Relaxed point defects in CdK2O2 (Pbcn)

Each is one defect in a periodic cell, named by the atoms that it adds and removes. Nearby atoms may have rearranged, and its site needn't be the most stable one. Unless it was free, the lattice is the bulk crystal's, which may come from another functional.

One interstitial O atom (Cd12K24O25), relaxed in r2SCAN with the lattice free:
61
Lattice="-0.0196 6.1759 6.1913 9.9739 -0.0376 0.0057 9.9047 18.5901 -0.0934" pbc="T T T"
O 5.973 8.09 0.042
O 9.118 11.085 0.03
O 18.918 17.27 -0.002
O 5.947 1.871 0.093
O 8.985 4.935 0.082
K 13.514 13.038 0.544
O 16.102 14.03 0.451
K 3.418 6.832 0.599
K 11.471 16.094 0.579
K 13.32 19.186 0.607
K 11.547 3.656 0.697
K 11.531 9.877 0.662
Cd 4.933 3.374 1.44
Cd 9.917 18.81 1.418
Cd 9.966 6.404 1.51
Cd 4.959 9.54 1.498
Cd 10.013 12.612 1.466
Cd 14.875 15.744 1.542
K 8.383 16.12 2.321
K 8.357 3.729 2.41
K 6.514 6.905 2.398
K 8.452 9.907 2.363
K 16.397 19.291 2.593
K 6.544 13.035 2.672
O 13.702 20.587 2.721
O 10.985 17.378 2.831
O 10.938 4.943 2.934
O 3.933 8.107 2.894
O 10.925 11.115 2.922
O 13.919 14.243 2.902
O 5.865 4.47 3.108
O 9.048 13.636 3.15
O 8.969 19.819 3.101
O 8.973 7.408 3.193
O 6.001 10.493 3.178
O 15.914 16.695 3.183
K 13.372 11.729 3.66
K 11.487 14.894 3.732
K 11.318 21.087 3.655
K 3.327 5.744 3.772
K 11.473 8.669 3.769
K 13.407 18.082 3.783
Cd 14.614 21.672 4.35
Cd 9.988 18.324 4.533
Cd 9.932 5.916 4.613
Cd 4.949 9.051 4.586
Cd 9.974 12.123 4.597
Cd 14.87 15.238 4.6
O 15.791 20.026 5.195
K 8.322 20.95 5.428
K 6.543 5.566 5.542
K 8.399 8.629 5.496
K 8.446 14.803 5.461
K 6.499 11.695 5.567
K 6.596 17.715 5.635
O 3.946 10.55 5.942
O 0.984 7.391 6.014
O 10.929 13.589 6.027
O 13.918 16.677 6.03
O 10.972 19.785 5.966
O 13.965 22.884 6.02
